Relaxed point defects in MgSe2Ca2F2 (R-3m)

Each is one defect in a periodic cell, named by the atoms that it adds and removes. Nearby atoms may have rearranged, and its site needn't be the most stable one. Unless it was free, the lattice is the bulk crystal's, which may come from another functional.

Mg in place of one F atom (Ca14F13Mg8Se14, charge -4, atomic moments summing to 0.3 μB), relaxed in r2SCAN:
49
Lattice="7.9135 6.8533 0 -1.9784 10.2799 0 0 4.5689 9.7919" pbc="T T T"
Mg 5.954 10.153 0.049
Mg 3.876 13.813 0.045
Mg 0.003 0.098 0.062
Mg 0.103 6.927 0.057
Se 5.93 12.517 1.371
Se 0.024 2.264 1.547
Se 2.007 5.713 1.454
Se 3.905 9.135 1.471
Se -0.014 9.165 1.535
Se 2.008 12.567 1.471
Se 3.944 16.028 1.53
Ca 0.003 4.567 3.314
Ca 1.965 8.011 3.338
Ca 5.924 14.572 3.332
Ca 1.992 14.87 3.347
Ca 5.739 8.107 3.385
Ca 3.955 11.408 3.399
Ca 0.194 11.567 3.395
F 0.195 6.751 3.949
F 5.976 10.464 3.932
F 3.789 13.637 3.937
F 1.958 3.664 3.976
F 3.753 6.73 4.008
F 2.126 10.167 3.964
Mg 5.966 17.055 4.798
F 1.497 12.286 5.147
F 5.93 13.077 5.118
F 4.483 8.863 5.156
F 0.078 4.561 5.659
F 1.934 7.939 5.667
F 3.954 11.418 5.707
F 1.949 14.914 5.677
Ca -0.102 6.923 6.282
Ca 4.049 6.904 6.315
Ca 1.951 10.272 6.278
Ca 5.96 10.302 6.266
Ca 0.001 13.606 6.302
Ca 3.967 13.734 6.264
Ca 5.931 17.151 7.386
Se 1.966 5.714 8.201
Se 3.979 9.146 8.265
Se 1.969 12.53 8.265
Se 5.919 12.584 8.283
Se 0.158 9.028 8.401
Se 3.794 15.89 8.407
Se 5.919 19.622 8.428
Mg 3.967 11.404 9.746
Mg 2.051 7.936 9.781
Mg 1.856 14.789 9.761

Mg in place of one Se atom (Ca14F14Mg8Se13, charge +2), relaxed in r2SCAN:
49
Lattice="7.9135 6.8533 0 -1.9784 10.2799 0 0 4.5689 9.7919" pbc="T T T"
Mg 1.916 3.412 0.028
Mg 3.951 6.847 0.014
Mg -1.935 10.236 0.03
Mg 1.995 10.342 0.031
Mg 5.947 12.565 0.401
Se -0.003 2.267 1.544
Se 1.98 5.704 1.542
Se 3.949 9.116 1.538
Se 0.023 9.153 1.549
Se 3.948 15.985 1.534
Se 1.962 12.593 1.55
Ca 3.966 11.423 3.322
Ca 5.953 14.843 3.332
Ca 0 4.557 3.351
Ca 1.974 7.991 3.383
Ca 5.922 7.976 3.363
Ca -0.005 11.434 3.364
Ca 1.984 14.862 3.379
F -0.049 6.802 4.112
F 1.981 10.305 4.104
F 5.936 10.293 4.082
F 0.005 13.727 4.137
F 4.036 13.689 4.077
F 5.937 17.11 4.109
F 3.939 6.867 4.164
F 3.96 11.421 5.64
F -0.002 4.512 5.692
F 1.906 8.018 5.702
F 5.948 7.976 5.701
F -0.03 11.435 5.701
F 2.052 14.864 5.698
F 5.964 14.87 5.692
Ca 5.926 10.221 6.404
Ca 1.931 10.326 6.411
Ca 4.033 13.718 6.399
Ca 5.94 17.129 6.441
Ca 0.009 6.842 6.462
Ca 3.954 6.837 6.482
Ca -0.001 13.722 6.469
Se 3.813 9.198 8.195
Se 5.959 12.404 8.199
Se 2.107 12.664 8.194
Se 1.978 5.711 8.288
Se -0.096 9.188 8.434
Se 4.047 16.041 8.439
Se 5.948 19.31 8.436
Mg 0.446 11.684 9.749
Mg 5.927 14.34 9.749
Mg 3.518 18.521 9.743

Mg in place of one Se atom (Ca14F14Mg8Se13, charge +4), relaxed in r2SCAN:
49
Lattice="7.9135 6.8533 0 -1.9784 10.2799 0 0 4.5689 9.7919" pbc="T T T"
Mg 3.947 6.84 0.005
Mg 1.968 3.382 0.068
Mg -1.92 10.303 0.075
Mg 1.946 10.328 0.065
Se 3.94 9.16 1.549
Se -0.021 2.327 1.579
Se 1.94 5.694 1.57
Se -0.013 9.123 1.583
Se 2.025 12.58 1.58
Se 3.978 15.987 1.553
Ca 1.957 7.973 3.399
Ca 5.885 8.008 3.354
Ca 3.845 11.345 3.449
Ca 0.008 11.454 3.373
Ca 2.009 14.887 3.392
Ca 5.954 14.965 3.44
Ca 0.123 4.478 3.495
F 4.194 13.588 4.041
F -0.194 6.701 4.088
F 1.927 10.275 4.135
F 5.927 10.425 4.055
F 5.927 17.177 4.075
F 3.92 6.887 4.159
F 0.09 13.723 4.179
F 1.837 7.986 5.7
F 5.94 8.003 5.684
F 3.907 11.388 5.702
F -0.049 11.452 5.719
F 2.142 14.878 5.697
F 5.972 14.933 5.734
F 0.044 4.434 5.767
Ca 5.928 17.178 6.323
Ca 5.886 10.22 6.389
Ca 1.894 10.326 6.433
Ca 4.072 13.688 6.382
Ca -0.005 6.784 6.461
Ca 3.917 6.854 6.467
Ca 0.076 13.73 6.506
Se 3.77 9.2 8.191
Se 5.97 12.351 8.198
Se 2.152 12.69 8.205
Se 1.987 5.714 8.326
Se -0.039 9.138 8.432
Se 3.997 16.011 8.437
Se 5.947 19.37 8.466
Mg 5.942 17.123 9.367
Mg 0.548 11.743 9.783
Mg 5.917 14.217 9.765
Mg 3.428 18.597 9.762

Mg in place of one Se atom (Ca14F14Mg8Se13, charge -2, atomic moments summing to 0.6 μB), loosely relaxed in r2SCAN:
49
Lattice="7.9135 6.8533 0 -1.9784 10.2799 0 0 4.5689 9.7919" pbc="T T T"
Mg 1.934 3.418 0.011
Mg 3.962 6.839 0.047
Mg -1.947 10.243 0.028
Mg 1.996 10.317 0.008
Mg 5.943 12.578 1.299
Se 0.021 2.231 1.524
Se 2.005 5.695 1.508
Se 3.928 9.114 1.518
Se 0.035 9.186 1.51
Se 1.927 12.564 1.51
Se 3.96 16.008 1.525
Ca 5.948 7.94 3.326
Ca 2.015 8.022 3.322
Ca -0.002 11.418 3.333
Ca 1.923 14.863 3.323
Ca -0.114 4.611 3.365
Ca 4.059 11.507 3.366
Ca 5.96 14.728 3.378
F 3.967 6.846 4.094
F 5.959 10.061 4.139
F 1.934 10.26 4.11
F 0.008 13.671 4.103
F 5.955 17.171 4.129
F 0.184 6.988 4.151
F 3.752 13.807 4.155
F 0.093 4.55 5.664
F 5.908 7.919 5.683
F 2.086 8.013 5.67
F 0.018 11.434 5.674
F 3.858 11.366 5.67
F 1.865 14.905 5.66
F 5.934 14.942 5.68
Ca -0.053 6.818 6.398
Ca 3.962 6.837 6.438
Ca 1.956 10.25 6.423
Ca 5.952 10.365 6.377
Ca 0.025 13.702 6.431
Ca 4.055 13.658 6.387
Ca 5.925 17.159 6.459
Se 0.013 9.108 8.206
Se 2.026 12.578 8.241
Se 3.929 15.948 8.21
Se 5.923 19.462 8.2
Se 1.965 5.719 8.267
Se 3.956 9.147 8.251
Se 5.947 12.536 8.313
Mg 0.126 11.506 9.739
Mg 5.934 14.71 9.782
Mg 3.83 18.334 9.756

Mg in place of one Se atom (Ca14F14Mg8Se13, charge -4), loosely relaxed in r2SCAN:
49
Lattice="7.9135 6.8533 0 -1.9784 10.2799 0 0 4.5689 9.7919" pbc="T T T"
Mg 1.89 3.419 0.008
Mg -1.933 10.199 0.032
Mg 2.021 10.35 0.014
Mg 3.962 6.849 0.051
Mg 0.171 6.968 0.165
Mg 5.94 10.104 0.21
Mg 3.79 13.806 0.179
Mg 5.947 12.582 1.194
Se 0.058 2.142 1.546
Se 2.097 5.661 1.524
Se 0.091 9.261 1.529
Se 1.829 12.576 1.528
Se 3.866 9.066 1.553
Se 3.934 16.11 1.553
Ca -0.177 4.625 3.239
Ca 4.106 11.554 3.228
Ca 5.958 14.686 3.254
Ca 1.927 14.852 3.348
Ca 2.013 8.009 3.353
Ca 5.948 7.95 3.37
Ca 0.002 11.416 3.391
F 3.972 6.828 4.119
F 6.009 10.048 4.144
F 1.884 10.214 4.143
F 0.038 13.653 4.117
F 0.195 7.025 4.152
F 3.739 13.833 4.155
F 5.948 17.226 4.176
F 0.123 4.572 5.612
F 3.828 11.35 5.631
F 5.925 14.964 5.634
F 5.874 7.922 5.705
F 2.141 8.009 5.683
F 0.038 11.448 5.72
F 1.827 14.912 5.669
Ca -0.111 6.814 6.366
Ca 1.964 10.238 6.441
Ca 5.966 10.425 6.356
Ca 4.099 13.631 6.36
Ca 0.002 13.7 6.434
Ca 3.975 6.825 6.471
Ca 5.916 17.149 6.501
Se 0.022 9.095 8.188
Se 3.923 15.903 8.191
Se 5.903 19.48 8.174
Se 1.952 5.719 8.251
Se 3.98 9.156 8.275
Se 2.012 12.568 8.264
Se 5.941 12.566 8.352

Mg in place of one Se atom (Ca14F14Mg8Se13, charge +3, atomic moments summing to 0.2 μB), loosely relaxed in r2SCAN:
49
Lattice="7.9135 6.8533 0 -1.9784 10.2799 0 0 4.5689 9.7919" pbc="T T T"
Mg 1.921 3.407 0.042
Mg 3.954 6.843 0.002
Mg -1.929 10.251 0.042
Mg 1.985 10.34 0.043
Se 1.973 5.708 1.549
Se 3.947 9.125 1.541
Se 3.959 15.985 1.541
Se -0.019 2.28 1.552
Se 0.012 9.138 1.557
Se 1.979 12.593 1.555
Ca 0.064 4.517 3.415
Ca 1.963 7.979 3.395
Ca 5.904 7.991 3.364
Ca -0.003 11.442 3.374
Ca 3.907 11.383 3.376
Ca 2.004 14.873 3.394
Ca 5.952 14.903 3.382
F -0.112 6.755 4.096
F 1.962 10.297 4.116
F 5.933 10.353 4.066
F 4.103 13.647 4.059
F 5.931 17.129 4.101
F 3.928 6.877 4.167
F 0.039 13.729 4.158
F 0.02 4.479 5.723
F 1.867 8.006 5.703
F 5.945 7.991 5.696
F -0.038 11.442 5.711
F 3.936 11.407 5.663
F 2.096 14.87 5.704
F 5.968 14.895 5.713
Ca 5.908 10.22 6.396
Ca 1.911 10.327 6.42
Ca 4.054 13.703 6.394
Ca 5.936 17.149 6.399
Ca 0.002 6.815 6.461
Ca 3.938 6.846 6.475
Ca 0.033 13.726 6.487
Se 3.801 9.184 8.203
Se 5.97 12.397 8.208
Se 2.117 12.673 8.208
Se 1.985 5.716 8.313
Se -0.092 9.176 8.426
Se 4.041 16.047 8.436
Se 5.951 19.321 8.435
Mg 0.501 11.712 9.779
Mg 5.919 14.28 9.772
Mg 5.947 17.134 9.774
Mg 3.471 18.558 9.769

Mg in place of one Se atom (Ca14F14Mg8Se13, charge +1, atomic moments summing to 0.3 μB), loosely relaxed in r2SCAN:
49
Lattice="7.9135 6.8533 0 -1.9784 10.2799 0 0 4.5689 9.7919" pbc="T T T"
Mg 1.903 3.428 0.025
Mg 3.947 6.817 0.009
Mg 0.365 7.141 0.041
Mg -1.942 10.238 0.018
Mg 2.006 10.343 0.012
Mg 6.102 12.519 0.72
Se -0.006 2.264 1.542
Se 2.022 5.7 1.55
Se 3.904 9.04 1.541
Se 1.986 12.594 1.518
Se 3.976 15.96 1.511
Se 0.063 9.246 1.556
Ca 5.933 7.966 3.346
Ca 3.985 11.399 3.291
Ca 5.992 14.843 3.309
Ca 0.006 4.566 3.352
Ca 1.963 7.983 3.382
Ca 0.006 11.459 3.364
Ca 2.01 14.851 3.357
F -0.026 6.819 4.121
F 1.983 10.306 4.117
F 5.943 10.28 4.084
F 0.007 13.728 4.138
F 4.051 13.684 4.064
F 5.943 17.117 4.117
F 3.945 6.852 4.151
F 3.951 11.423 5.631
F -0.009 4.545 5.682
F 1.899 8.017 5.698
F 5.927 7.989 5.676
F -0.027 11.436 5.695
F 2.027 14.841 5.669
F 5.962 14.859 5.679
Ca 5.921 10.239 6.406
Ca 1.921 10.32 6.426
Ca 4.01 13.716 6.391
Ca 3.946 6.827 6.458
Ca -0.009 6.859 6.48
Ca -0.023 13.717 6.472
Ca 5.93 17.129 6.46
Se 3.841 9.166 8.207
Se 5.939 12.457 8.236
Se 2.048 12.63 8.22
Se 1.967 5.72 8.286
Se 3.975 16.027 8.324
Se -0.104 9.183 8.416
Se 5.915 19.359 8.355
Mg 3.631 18.442 9.682
Mg 5.841 14.438 9.785

Mg in place of one Se atom (Ca14F14Mg8Se13, charge -1, atomic moments summing to 0.9 μB), loosely relaxed in r2SCAN:
49
Lattice="7.9135 6.8533 0 -1.9784 10.2799 0 0 4.5689 9.7919" pbc="T T T"
Mg 1.92 3.42 0.009
Mg 3.959 6.843 0.022
Mg -1.946 10.234 0.011
Mg 2.002 10.321 0.008
Mg 5.937 12.572 1.171
Se 0.021 2.217 1.531
Se 2.021 5.695 1.516
Se 3.922 9.092 1.519
Se 0.039 9.19 1.522
Se 1.916 12.568 1.52
Se 3.949 16.033 1.524
Ca -0.081 4.599 3.32
Ca 1.995 8.003 3.34
Ca 5.939 7.968 3.342
Ca -0.004 11.422 3.346
Ca 4.029 11.48 3.316
Ca 5.954 14.766 3.325
Ca 1.954 14.857 3.341
F 3.966 6.847 4.123
F 0.119 6.938 4.149
F 5.948 10.14 4.14
F 1.978 10.282 4.112
F -0.025 13.702 4.113
F 3.837 13.779 4.147
F 5.946 17.124 4.133
F 0 4.587 5.65
F 5.923 7.946 5.69
F 2.047 8.012 5.68
F 0.014 11.436 5.674
F 3.951 11.417 5.65
F 5.938 14.84 5.664
F 1.909 14.873 5.676
Ca 0.016 6.859 6.436
Ca 1.973 10.286 6.422
Ca 5.948 10.263 6.419
Ca -0.015 13.715 6.435
Ca 3.984 13.712 6.423
Ca 3.964 6.835 6.455
Ca 5.94 17.123 6.465
Se 0.004 9.136 8.237
Se 3.926 9.152 8.24
Se 5.945 12.517 8.244
Se 2.022 12.59 8.229
Se 5.931 19.422 8.239
Se 1.978 5.711 8.268
Se 3.958 15.977 8.253
Mg 0.202 11.545 9.76
Mg 5.938 14.614 9.779
Mg 3.756 18.389 9.776

Mg in place of one Se atom (Ca14F14Mg8Se13, charge -3, atomic moments summing to 0.3 μB), loosely relaxed in r2SCAN:
49
Lattice="7.9135 6.8533 0 -1.9784 10.2799 0 0 4.5689 9.7919" pbc="T T T"
Mg 1.906 3.426 0.006
Mg 3.99 6.817 0.048
Mg -1.946 10.241 0.026
Mg 5.855 10.174 0.041
Mg 0.152 6.971 0.132
Mg 5.971 12.599 1.274
Se 0.012 2.246 1.528
Se 2.095 5.685 1.514
Se 3.907 9.07 1.525
Se 0.081 9.283 1.523
Se 1.892 12.573 1.496
Se 3.997 15.996 1.532
Ca -0.121 4.655 3.309
Ca 5.954 7.938 3.323
Ca 2.017 8.025 3.331
Ca 4.065 11.495 3.301
Ca 6.017 14.717 3.322
Ca 1.948 14.851 3.328
Ca -0.01 11.448 3.35
F 3.976 6.843 4.095
F 5.956 10.054 4.126
F 1.919 10.258 4.126
F 0.009 13.675 4.105
F 5.958 17.199 4.139
F 0.206 7.002 4.168
F 3.736 13.771 4.151
F 0.096 4.552 5.639
F 1.831 14.901 5.647
F 5.897 7.923 5.677
F 2.097 8.017 5.675
F 3.842 11.341 5.659
F 0.019 11.443 5.688
F 5.939 14.946 5.653
Ca -0.083 6.812 6.4
Ca 3.955 6.832 6.425
Ca 1.945 10.245 6.439
Ca 5.953 10.387 6.36
Ca 4.081 13.614 6.362
Ca 0.01 13.699 6.438
Ca 5.918 17.157 6.47
Se 3.902 15.912 8.141
Se 0.002 9.11 8.207
Se 5.907 19.467 8.194
Se 1.957 5.716 8.253
Se 3.967 9.138 8.258
Se 5.931 12.543 8.332
Se 2.002 12.559 8.261
Mg 2.012 14.898 9.788
Mg 3.823 18.256 9.786

One interstitial F atom (Ca32F33Mg16Se32, charge -1), relaxed in r2SCAN:
113
Lattice="7.9135 -4.5689 -9.7919 0 9.1377 -9.7919 7.9135 4.5689 9.7919" pbc="T T T"
Ca 7.916 2.304 -16.252
Ca 5.952 5.706 -16.252
Ca 10.02 5.787 -16.161
F 7.882 4.552 -15.46
F 7.909 2.27 -13.913
F 9.761 5.635 -13.873
F 5.919 5.717 -13.913
Ca 7.881 4.55 -13.12
Se 7.916 -0.001 -11.316
Se 5.93 3.427 -11.302
Se 9.908 3.435 -11.323
Se 3.955 6.859 -11.315
Se 7.927 6.867 -11.325
Se 11.87 6.854 -11.273
Mg 5.952 -1.17 -9.793
Mg 9.887 -1.14 -9.791
Mg 7.946 2.283 -9.793
Mg 1.962 5.741 -9.793
Mg 5.95 5.741 -9.793
Mg 9.888 5.71 -9.801
Mg 3.956 9.133 -9.791
Se 7.931 -2.299 -8.263
Se 5.926 1.145 -8.289
Se 9.912 1.13 -8.264
Se 3.955 4.559 -8.288
Se 7.918 4.57 -8.275
Se 11.869 4.571 -8.275
Se 1.976 8.017 -8.263
Se 5.936 8.016 -8.264
Se 9.893 7.992 -8.275
Se 13.845 7.992 -8.274
Ca 3.955 -0.004 -6.465
Ca 7.875 0.022 -6.472
Ca 1.973 3.43 -6.465
Ca 5.938 3.43 -6.466
Ca 9.905 3.415 -6.461
Ca 13.833 3.415 -6.461
Ca 3.956 6.811 -6.472
Ca 7.908 6.873 -6.461
Ca 11.869 6.854 -6.461
Ca 9.872 10.275 -6.46
Ca 11.87 -0.149 -6.369
Ca 5.804 10.355 -6.37
F 5.918 -1.146 -5.677
F 9.736 -1.054 -5.702
F 3.955 2.284 -5.677
F 7.908 2.3 -5.677
F 11.869 2.318 -5.668
F 1.967 5.7 -5.676
F 5.945 5.7 -5.676
F 9.895 5.713 -5.668
F 13.844 5.713 -5.668
F 3.958 8.96 -5.702
F 7.943 9.12 -5.668
F 11.869 9.133 -5.668
F 3.955 0.005 -4.131
F 7.872 0.023 -4.124
F 11.868 0.149 -4.08
F 1.98 3.424 -4.131
F 5.929 3.424 -4.131
F 9.879 3.436 -4.122
F 13.857 3.436 -4.122
F 3.955 6.81 -4.123
F 7.914 6.839 -4.122
F 11.868 6.854 -4.121
F 6.064 10.207 -4.081
F 9.904 10.285 -4.122
Ca 9.987 -1.198 -3.414
Ca 3.955 9.246 -3.413
Ca 5.947 -1.135 -3.338
Ca 3.955 2.283 -3.337
Ca 7.912 2.268 -3.338
Ca 11.868 2.32 -3.328
Ca 1.99 5.718 -3.337
Ca 5.921 5.718 -3.337
Ca 9.886 5.708 -3.334
Ca 13.851 5.708 -3.334
Ca 7.943 9.119 -3.328
Ca 11.868 9.142 -3.334
Se 1.98 1.145 -1.527
Se 5.931 1.146 -1.528
Se 9.888 1.125 -1.531
Se 13.85 1.126 -1.53
Se 3.956 4.566 -1.527
Se 7.908 4.568 -1.524
Se 11.868 4.575 -1.511
Se 5.916 8.004 -1.532
Se 9.894 7.995 -1.511
Se 7.898 11.436 -1.531
Mg 0.003 0.002 0.001
Mg 7.908 0.002 -0.001
Mg 11.869 0.003 -0.008
Mg 5.938 3.429 0.001
Mg 9.872 3.399 -0.001
Mg 3.955 6.849 0
Mg 7.878 6.851 -0.001
Mg 11.868 6.854 -0.008
Mg 5.936 10.279 -0.008
Se 3.956 2.283 1.443
Se 7.893 2.27 1.529
Se 11.868 2.277 1.517
Se 5.913 5.7 1.529
Se 9.898 5.714 1.504
Se 7.907 9.139 1.517
Ca 7.949 4.591 3.321
F 9.906 3.422 4.116
F 6.087 3.516 4.091
F 7.916 6.868 4.116
F 3.953 2.285 4.797
F 7.95 4.591 5.669
Ca 5.84 3.371 6.379
Ca 9.877 3.433 6.455
Ca 7.911 6.837 6.455
